Relaxed structures: amorphous Si91Zr9 oxynitride with 7% N

A learned potential made each cell by melting and quenching, and DFT then relaxed it at 0 K.

A cell of the glass, with its volume free (N4O60Si30Zr3), relaxed in r2SCAN+rVV10:
97
Lattice="11.4512 0 0 0 11.4512 0 0 0 11.4512" pbc="T T T"
O 5.88 3.8 0.186
N 10.486 8.975 0.35
Si 8.378 2.573 0.628
O 10.541 5.873 0.566
O 4.719 6.976 0.628
Si 3.291 6.161 0.825
O 1.796 6.587 0.765
O 8.095 9.367 0.784
N 9.932 2.021 1.14
O 2.472 2.89 1.411
Si 9.523 9.62 1.596
Zr 11.447 7.24 1.716
Si 6.084 3.739 1.788
O 7.427 2.866 1.898
Si 5.488 6.618 2.037
O 6.397 5.305 2.138
O 9.488 11.099 2.219
O 3.781 0.752 2.548
Si 9.967 1.152 2.595
Si 3.368 2.327 2.592
O 4.784 3.181 2.566
O 3.935 6.034 2.603
O 6.093 7.769 2.911
O 1.572 7.911 2.93
O 9.988 8.693 2.898
O 10.771 6.071 3.236
O 11.43 1.138 3.276
O 1.294 10.443 3.292
O 3.708 9.632 3.521
O 5.923 10.873 3.514
Si 4.337 11.16 3.639
O 8.961 1.725 3.709
Si 2.138 9.137 3.756
O 2.517 2.488 3.955
O 0.214 3.767 4.182
Si 0.406 11.377 4.248
Si 3.802 5.771 4.28
Zr 6.337 9.139 4.326
Si 10.631 4.997 4.417
O 6.836 3.136 4.458
O 2.435 5.031 4.498
Si 9.796 9.198 4.474
O 9.181 4.253 4.576
Si 8.418 2.831 4.728
O 5.173 5.06 4.74
O 8.22 9.296 4.709
O 10.514 10.608 4.745
Si 1.696 3.604 4.767
O 3.876 7.159 5.067
O 4.101 0.189 5.171
O 1.903 8.977 5.348
O 10.497 8.11 5.372
O 1.221 0.347 5.548
Si 5.739 3.739 5.48
O 4.439 2.798 5.625
O 10.994 5.65 5.881
O 5.63 8.683 6.122
O 8.408 2.159 6.221
Si 4.376 1.316 6.306
O 1.645 3.394 6.349
Si 4.553 7.558 6.527
Si 10.835 7.099 6.565
O 5.907 1.149 6.878
Si 1.888 8.718 6.932
Si 1.645 0.251 7.109
N 6.481 3.801 7.066
O 5.237 6.266 7.219
Si 7.164 2.128 7.28
O 0.73 7.643 7.299
N 3.049 1.258 7.352
O 3.326 8.129 7.417
O 9.584 7.146 7.573
O 1.635 10.172 7.63
Si 1.862 2.534 7.697
O 0.699 1.348 7.883
Si 6.144 5.185 8.042
O 7.743 1.439 8.621
O 7.453 5.948 8.587
O 1.935 3.499 8.949
Si 8.878 6.631 8.921
O 5.236 4.72 9.295
O 9.858 5.5 9.536
Si 8.494 0.745 9.889
O 8.641 7.903 9.902
O 9.988 1.385 9.952
O 8.676 10.569 9.957
O 3.967 2.542 10.382
Si 4.71 3.943 10.574
Si 9.023 9.174 10.829
Zr 2.071 2.914 10.899
O 11.264 3.578 10.863
Si 10.1 4.778 10.959
O 0.907 1.325 11.151
O 7.71 1.391 11.175
Si 10.886 1.947 11.162
O 8.721 3.949 11.271
O 3.479 4.854 11.306

A cell of the glass, with its volume free (N4O60Si30Zr3), relaxed in r2SCAN+rVV10:
97
Lattice="11.2378 0 0 0 11.2378 0 0 0 11.2378" pbc="T T T"
O 4.671 1.904 0.025
N 7.762 6.03 0.138
Si 6.564 7.211 0.19
Si 3.069 1.807 0.308
O 6.358 3.776 0.378
O 7.243 8.681 0.37
Si 8.696 9.383 0.354
O 9.12 4.069 0.466
O 1.633 7.414 0.572
O 2.68 0.387 0.958
Si 7.641 4.556 1.02
O 9.815 8.413 1.041
Si 1.448 10.611 1.065
O 8.648 10.814 1.141
O 2.66 2.881 1.438
O 5.464 6.915 1.363
O 0.045 0.057 1.488
Si 1.726 7.886 2.12
O 1.871 9.503 2.171
Si 9.841 11.084 2.201
O 4 4.873 2.294
Si 4.451 6.404 2.509
O 7.704 4.732 2.618
Si 10.057 8.128 2.632
O 3.079 7.26 2.713
Si 3.029 3.675 2.795
O 0.326 7.529 2.869
O 9.51 1.171 3.071
O 8.991 7.038 3.156
N 9.793 9.71 3.265
O 1.608 4.228 3.354
O 10.208 4.764 3.579
Si 8.761 5.498 3.618
O 3.808 2.762 3.912
O 5.245 6.542 3.907
Si 0.289 4.133 4.27
Si 9.975 1.537 4.588
O 11.191 2.56 4.571
O 5.993 3.953 4.821
Si 9.37 10.116 4.848
O 5.927 1.4 4.903
Si 4.964 2.735 5.071
O 8.112 5.498 5.086
O 7.866 10.766 5.063
O 10.401 0.114 5.285
O 2.012 10.087 5.304
O 8.615 2.008 5.389
Si 4.575 6.468 5.376
O 3.766 7.911 5.453
Si 7.318 0.975 5.594
O 0.566 4.818 5.698
O 3.385 5.419 5.719
O 9.671 8.78 5.708
Si 3.406 9.385 5.757
Si 6.853 4.861 5.9
O 4.712 10.294 6.076
N 5.725 5.968 6.543
O 4.347 2.82 6.598
Si 1.499 10.52 6.839
O 7.401 3.863 7.034
O 7.119 1.098 7.219
Si 0.603 4.296 7.228
O 1.765 0.787 7.272
Si 10.023 9.012 7.271
O 10.677 3.193 7.431
O 0.25 9.722 7.376
Zr 4.125 4.915 7.55
O 2.872 9.671 7.48
O 2.111 3.782 7.661
O 8.936 10.11 7.695
Si 4.482 10.262 7.732
Zr 8.815 2.909 8.071
O 9.995 7.64 8.086
Zr 3.02 2.015 8.232
O 0.364 5.567 8.165
O 5.153 8.937 8.32
N 4.654 0.518 8.43
O 3.71 6.604 8.487
Si 6.292 0.878 8.636
O 9.245 1.139 9.035
Si 11.051 6.8 8.99
Si 8.696 10.872 9.105
O 8.856 4.51 9.188
O 4.546 3.691 9.313
O 1.051 7.773 9.296
Si 4.493 7.771 9.261
O 7.078 10.908 9.366
O 6.635 2.247 9.469
O 2.361 1.964 10.093
O 5.734 7.151 10.052
O 9.29 9.782 10.148
O 3.431 8.529 10.23
Si 5.534 3.007 10.442
O 10.349 6.291 10.359
Si 1.848 8.386 10.532
Si 9.101 5.289 10.565
O 1.268 9.862 10.871

A cell of the glass, with its volume free (N6O61Si32Zr3), relaxed in r2SCAN+rVV10:
102
Lattice="11.4035 0 0 0 11.4035 0 0 0 11.4035" pbc="T T T"
O 8.739 1.903 0.111
Si 1.703 8.106 0.153
O 4.434 10.199 0.186
O 8.771 4.577 0.447
O 0.11 8.018 0.426
O 2.063 0.21 0.526
N 1.16 2.926 0.571
Zr 2.357 4.92 0.705
N 4.395 4.68 0.753
Si 8.206 6.068 0.77
Si 5.237 6.202 0.806
Si 8.312 3.162 1.072
O 6.694 3.09 1.213
O 9.61 9.992 1.154
Si 1.203 1.376 1.345
O 6.725 5.916 1.408
O 6.442 9.674 1.456
O 11.092 0.802 1.606
O 4.515 7.341 1.648
O 4.323 2.063 1.744
Si 5.184 3.45 1.678
O 2.274 8.561 1.657
O 9.156 6.874 1.792
Zr 10.403 8.338 1.993
Si 9.882 11.244 2.101
O 2.119 5.989 2.392
Zr 4.711 9.214 2.372
O 9.058 3.064 2.521
O 8.522 0.601 2.592
O 1.992 1.458 2.76
Si 1.981 7.533 2.935
Si 3.601 1.224 2.984
O 4.024 11.078 2.993
O 5.171 4.068 3.186
N 0.426 7.8 3.549
O 10.381 10.441 3.49
Si 8.713 1.888 3.586
O 5.93 8.539 3.77
O 3.127 8.198 3.958
O 3.946 2.067 4.353
O 7.437 2.361 4.455
Si 4.436 3.602 4.547
O 9.916 1.379 4.59
O 10.273 6.017 4.821
O 3.221 4.601 4.95
Si 10.413 11.253 4.941
O 8.129 4.748 5.023
Si 0.038 7.107 5.047
Si 6.182 9.131 5.214
O 6.886 10.594 5.16
Si 7.163 3.559 5.546
O 0.534 11.182 5.461
Si 3.411 8.47 5.575
O 5.574 3.756 5.684
O 1.312 6.3 5.692
Si 9.331 5.347 5.936
O 4.705 9.367 5.87
Si 2.777 5.707 6.045
O 7.151 8.176 6.092
O 10.788 8.152 6.121
N 9.428 10.511 6.14
O 3.734 7.001 6.155
O 2.139 9.213 6.217
Si 7.799 10.987 6.423
O 7.722 1.149 6.66
Si 1.271 10.478 6.728
O 10.262 4.426 6.891
O 8.744 6.363 7.013
O 7.655 3.529 7.11
Si 10.188 9.289 7.118
O 2.188 0.188 7.408
Si 7.872 7.61 7.424
O 1.004 3.248 7.475
O 2.929 5.034 7.509
O 9.845 2.085 7.806
Si 8.218 2.179 7.77
O 0.127 9.958 7.771
O 7.114 10.446 7.802
Si 10.847 3.357 7.93
O 3.334 2.41 8.234
Si 2.383 3.729 8.219
N 8.972 8.74 8.215
O 6.745 7.186 8.489
Si 2.552 1.052 8.7
Si 7.972 9.893 9.077
O 7.551 1.989 9.218
O 1.232 1.527 9.56
O 10.939 3.56 9.573
O 3.439 0.121 9.666
O 2.038 4.048 9.809
O 8.755 11.143 9.794
Si 6.734 7.508 10.072
N 6.826 9.228 10.185
Si 0.865 2.939 10.321
Si 7.923 1.002 10.444
O 2.184 9.325 10.599
O 5.424 6.829 10.706
O 8.062 6.872 10.771
Si 2.986 10.697 10.975
O 6.579 0.355 11.087
O 2.192 6.627 11.112
Si 6.121 10.231 11.398

A cell of the glass, with its volume free (N4O62Si31Zr3), relaxed in r2SCAN+rVV10:
100
Lattice="11.1703 0 0 0 11.1703 0 0 0 11.1703" pbc="T T T"
O 9.463 1.421 0.04
O 9.485 4.027 0.035
O 4.408 4.898 0.087
Si 0.98 9.681 0.129
O 5.08 2.49 0.94
O 3.858 7.335 0.853
O 4.62 10.962 0.912
O 10.795 9.671 1.038
Si 5.715 0.991 1.073
O 0.298 2.875 1.121
Si 9.184 9.636 1.197
O 2.205 9.824 1.172
Si 7.294 7.163 1.366
O 8.568 8.151 1.42
N 8.016 5.606 1.582
Si 3.528 10.325 1.943
Si 4.496 7.53 2.306
O 6.129 7.532 2.405
O 6.48 0.802 2.475
O 8.713 10.514 2.459
Si 0.149 3.386 2.643
O 4.068 9.02 2.771
O 9.798 4.007 2.856
O 3.269 0.325 3.024
Si 8.627 5.051 3.023
O 1.142 4.578 3.099
O 3.96 6.286 3.168
Si 7.628 0.128 3.398
O 0.658 7.143 3.499
O 0.376 2.116 3.562
O 0.583 10.622 3.86
O 8.491 1.367 4.018
Si 1.027 5.751 4.23
O 8.059 5.561 4.377
O 6.967 10.339 4.499
Si 3.585 0.581 4.602
Si 0.671 0.897 4.574
Si 3.887 5.625 4.642
Zr 0.418 8.794 4.586
O 4.009 4.023 4.716
O 4.808 1.643 4.773
O 2.366 5.908 5.125
O 2.155 1.109 5.214
O 11.012 5.397 5.291
O 4.07 10.394 5.3
Si 9.178 1.742 5.427
O 9.433 3.339 5.497
O 5.118 6.271 5.464
O 9.878 8.439 5.454
O 10.607 0.985 5.638
Si 4.882 3.005 5.649
O 6.286 3.76 5.929
O 1.829 8.655 5.878
Zr 5.741 9.607 5.967
Zr 6.825 5.677 6.205
O 7.311 7.963 6.15
Si 10.339 4.367 6.327
O 8.155 1.405 6.598
Si 8.773 8.529 6.624
O 4.185 2.595 7.052
O 8.716 10.058 7.113
O 0.288 3.589 7.167
N 4.334 8.373 7.157
O 9.319 5.187 7.334
Si 2.652 8.593 7.284
O 6.261 10.904 7.343
Si 7.807 0.154 7.54
O 9.29 7.683 7.926
O 1.019 1.162 8.042
O 1.926 7.402 8.144
O 2.262 9.968 8.051
N 6.267 6.141 8.169
Si 5.172 7.531 8.319
Si 0.9 2.743 8.39
Si 3.742 2.449 8.586
Si 9.614 6.248 8.588
O 2.37 3.324 8.752
Si 1.964 0.122 8.869
O 8.274 0.672 8.98
O 6.463 8.398 9.027
O 3.367 0.937 9.084
O 11.105 6.133 9.147
O 4.926 3.009 9.508
Si 7.05 6.924 9.52
Si 1.254 6.994 9.546
O 4.209 7.045 9.526
O 11.106 2.852 9.66
N 8.505 6.081 9.862
O 1.165 10.918 10.251
O 0.938 8.308 10.444
O 2.125 6.001 10.489
Si 8.27 0.523 10.558
Si 3.687 6.273 10.825
Si 5.319 3.605 10.945
O 6.878 4.047 10.858
O 8.55 10.16 10.979
O 6.806 0.935 11.061
Si 10.403 2.73 11.077
Si 8.198 4.931 11.127
O 6.555 6.971 11.106

A cell of the glass, with its volume free (N4O60Si30Zr3), relaxed in r2SCAN+rVV10:
97
Lattice="11.2341 0 0 0 11.2341 0 0 0 11.2341" pbc="T T T"
Si 8.664 2.997 0.025
O 9.409 10.68 0.042
O 9.963 3.984 0.065
O 2.191 7.542 0.089
O 7.058 0.45 0.17
O 1.551 3.645 0.269
N 7.248 3.968 0.408
Si 5.659 3.292 0.532
O 4.318 4.224 0.477
O 0.229 5.889 0.486
O 2.211 10.105 0.458
O 4.587 9.133 0.833
Si 8.449 0.318 0.973
O 9.011 1.828 1.081
Si 2.852 4.039 1.193
Si 1.477 6.617 1.221
Zr 8.116 5.561 1.379
Si 3.459 10.094 1.514
O 3.902 0.386 1.798
O 2.501 5.506 1.802
O 5.569 2.432 1.922
O 6.468 6.43 1.976
O 3.02 2.857 2.293
O 0.879 7.466 2.426
O 8.439 10.909 2.442
Si 4.215 1.78 2.559
O 9.056 4.373 2.712
O 9.82 8.627 2.898
O 3.192 9.38 2.932
O 7.108 8.815 2.961
Si 6.57 7.335 3.316
Si 8.52 9.547 3.317
Si 0 8.166 3.568
O 4.409 1.53 4.127
Si 9.421 3.709 4.121
O 7.832 6.637 4.079
O 0.885 9.415 4.114
O 5.252 7.339 4.217
O 10.986 3.286 4.315
Si 2.486 9.338 4.377
O 8.555 2.351 4.552
O 11.119 7.156 4.828
O 8.676 9.807 4.889
O 2.951 7.98 5.173
O 2.884 10.628 5.249
O 9.209 4.826 5.293
O 1.428 1.64 5.406
Si 4.333 7.207 5.547
Si 8.249 6.1 5.564
Si 4.824 1.802 5.661
Si 0.242 2.665 5.738
O 5.312 3.326 5.763
O 4.242 5.649 6.013
O 5.929 0.693 6.066
Si 8.719 1.812 6.096
Si 2.338 0.575 6.21
O 6.884 5.515 6.228
O 10.291 1.768 6.399
N 9.02 7.329 6.444
Si 10.767 7.395 6.417
Si 5.477 4.722 6.571
O 8.302 0.342 6.739
O 3.603 1.468 6.681
O 5.044 7.899 6.808
Zr 8.898 9.363 6.806
O 0.524 3.782 6.87
O 7.811 2.803 6.969
N 11.037 8.974 7
Si 6.748 0.066 7.305
O 0.248 6.29 7.345
O 1.552 11.131 7.431
N 6.857 9.655 7.577
Si 11.058 4.83 7.903
O 5.724 4.42 8.139
O 9.448 4.784 8.124
Si 5.893 8.354 8.08
Si 0.717 9.908 8.075
Zr 7.688 3.948 8.489
O 6.545 0.91 8.661
O 6.98 7.274 8.754
O 10.79 10.622 9.025
O 1.735 9.162 9.146
O 4.819 8.547 9.309
O 0.482 4.584 9.362
O 9.042 8.784 9.409
O 8.398 2.546 9.745
Si 7.829 7.848 10.033
Si 6.048 0.839 10.196
Si 10.104 9.754 10.207
O 4.98 10.877 10.257
O 5.45 2.295 10.498
Si 5.308 9.333 10.645
Si 1.577 8.931 10.75
O 6.866 8.886 10.849
Si 0.253 4.469 10.943
O 8.44 6.721 10.99
O 11.201 8.874 10.995

A cell of the glass, with its volume free (N6O61Si32Zr3), relaxed in r2SCAN+rVV10:
102
Lattice="11.3355 0 0 0 11.3355 0 0 0 11.3355" pbc="T T T"
Si 7.945 4.109 0.007
N 7.611 2.389 0.107
O 5.275 0.899 0.343
O 0.046 8.925 0.449
O 5.754 9.685 0.53
Si 11.302 7.323 0.787
O 1.438 6.706 0.861
O 9.541 0.655 1.024
Si 6.197 1.972 1.112
Zr 3.398 6.474 1.072
O 1.7 10.917 1.115
O 5.275 3.271 1.187
O 8.609 4.442 1.474
O 8.574 9.075 1.831
O 4.311 8.034 2.032
Si 5.029 9.44 2.007
O 10.586 7.082 2.229
O 3.978 10.614 2.388
Si 9.646 0.732 2.622
O 6.476 1.492 2.616
Si 2.421 10.945 2.565
O 3.818 5.425 2.687
Si 9.121 4.005 2.908
O 6.257 9.679 3.068
O 9.134 2.265 3.163
Si 7.857 9.563 3.165
O 10.954 0.155 3.344
O 2.276 1.03 3.341
O 8.463 11.147 3.36
N 10.64 4.586 3.459
O 1.64 9.892 3.546
Si 10.872 6.301 3.602
O 2.467 3.514 3.895
O 8.052 4.66 3.932
Si 3.609 4.655 4.038
O 1.038 6.594 4.158
Zr 7.279 1.309 4.391
Si 0.374 10.444 4.399
Si 1.899 2.13 4.457
O 4.928 3.862 4.517
O 8.166 8.764 4.515
O 0.283 2.341 4.646
O 10.7 9.266 4.746
O 9.872 6.812 4.796
Si 11.016 3.804 4.975
O 3.174 5.627 5.28
Si 9.511 8.316 5.283
O 5.283 1.368 5.547
Si 8.142 4.304 5.521
Si 1.625 5.961 5.545
N 7.16 2.957 5.629
Si 5.482 3.035 5.746
O 9.65 3.759 5.847
O 0.765 4.615 5.834
O 0.876 11.077 5.803
O 7.375 0.023 5.93
O 2.402 1.764 5.98
O 7.642 5.525 6.46
Si 6.064 0.442 6.76
O 1.385 6.865 6.836
Si 1.655 0.65 6.924
O 9.344 8.439 6.875
O 5.172 10.497 7.075
O 4.935 3.482 7.195
O 2.771 11.193 7.801
O 0.591 1.237 8.029
O 10.309 10.625 8.005
O 6.248 1.413 8.061
Si 7.444 5.504 8.076
Si 10.034 9.043 8.217
Si 4.069 10.325 8.245
Si 5.873 2.97 8.443
Si 0.887 6.865 8.372
O 3.692 8.775 8.387
O 7.203 3.915 8.465
O 0.087 8.263 8.512
O 6.2 6.375 8.628
O 8.776 6.141 8.741
O 11.285 5.608 8.851
Si 10.957 0.367 9.032
O 2.167 6.883 9.328
O 9.172 8.929 9.55
O 4.811 10.785 9.614
Si 3.284 7.984 9.749
O 9.775 1.19 9.827
O 5.033 3.051 9.806
Si 9.94 5.678 9.769
O 0.536 10.925 10.129
Si 6.011 6.579 10.267
O 9.275 4.332 10.4
N 4.497 7.231 10.614
O 2.479 9.1 10.696
N 7.528 11.082 10.671
O 7.173 7.535 10.842
Si 5.828 10.987 10.851
Si 8.61 1.034 10.984
N 6.464 5.021 10.994
O 10.283 6.686 11.011
Si 5.015 4.049 11.12
Zr 8.158 9.112 11.198
Si 1.205 9.956 11.237
O 3.64 4.806 11.278
